Relaxed point defects in Sr2Fe2O5 (Ima2)

Each is one defect in a periodic cell, named by the atoms that it adds and removes. Nearby atoms may have rearranged, and its site needn't be the most stable one. Unless it was free, the lattice is the bulk crystal's, which may come from another functional.

One interstitial O atom (Fe16O41Sr16, net moment 1.8 μB), relaxed in r2SCAN+U with the lattice free:
73
Lattice="0 -5.6624 -5.5239 0 5.6657 -5.5268 15.532 -0.0048 16.576" pbc="T T T"
Sr 1.69 0.085 -8.392
O 0.149 -1.431 -6.937
Fe 3.859 -0.387 -5.765
Sr 1.662 -2.967 -5.574
Fe 0.103 0.009 -5.545
Sr 1.682 2.781 -5.513
O 2.138 0.275 -5.416
O 3.862 -2.057 -4.869
O 0.064 -1.415 -4.171
O 0.082 4.203 -4.127
Fe 3.861 -2.438 -3.005
Fe 3.907 3.226 -3.006
Sr 6.078 0.083 -2.866
Fe 0.028 -2.824 -2.761
O 2.128 -3.081 -2.741
Sr 1.657 0.114 -2.739
O 2.224 2.526 -2.677
O 3.888 -0.765 -2.099
O 3.88 4.899 -2.101
O 0.122 -1.39 -1.38
O 7.619 -1.433 -1.411
Fe 3.909 -0.389 -0.24
O 9.809 -0.066 -0.162
Sr 6.106 -2.969 -0.049
Fe 7.665 0.008 -0.02
Sr 6.086 2.779 0.013
O 2.204 0.272 0.076
O 5.63 0.274 0.109
O 3.906 -2.058 0.657
O 7.704 -1.416 1.355
O 7.92 1.459 1.417
O 7.686 4.201 1.399
Sr 9.602 -0.15 2.639
O 5.64 -3.083 2.785
Fe 7.74 -2.826 2.765
Sr 6.111 0.113 2.787
O 5.544 2.525 2.849
Fe 7.909 2.851 2.779
O 9.862 -2.651 2.918
O 9.959 3.214 2.899
O 11.65 0.924 3.64
O 7.777 -4.26 4.128
O 7.645 -1.392 4.145
O 8.011 1.434 4.123
Fe 11.65 0.254 5.374
Sr 9.518 -2.914 5.46
Fe 7.96 -0.034 5.511
Fe 15.34 -0.034 5.511
O 9.94 -0.437 5.58
O 13.36 -0.437 5.58
O 5.564 0.27 5.601
Sr 9.59 3.019 5.572
O 11.65 -3.804 6.403
O 11.65 1.749 6.457
O 11.65 4.535 6.763
O 7.948 1.416 6.861
O 15.352 1.416 6.861
Fe 11.65 -3.168 8.155
Fe 11.65 2.515 8.161
Fe 15.391 -2.815 8.306
Sr 9.514 0.016 8.318
Sr 13.786 0.016 8.318
O 13.341 -2.452 8.426
O 13.438 3.011 8.442
O 11.65 0.879 9.235
O 15.289 -4.232 9.649
O 15.522 1.402 9.652
O 13.491 -0.069 10.889
Fe 11.65 0.141 11.005
Sr 13.782 2.749 10.984
Sr 13.71 -2.647 11.099
O 15.38 1.456 12.468
Sr 13.698 -0.153 13.689
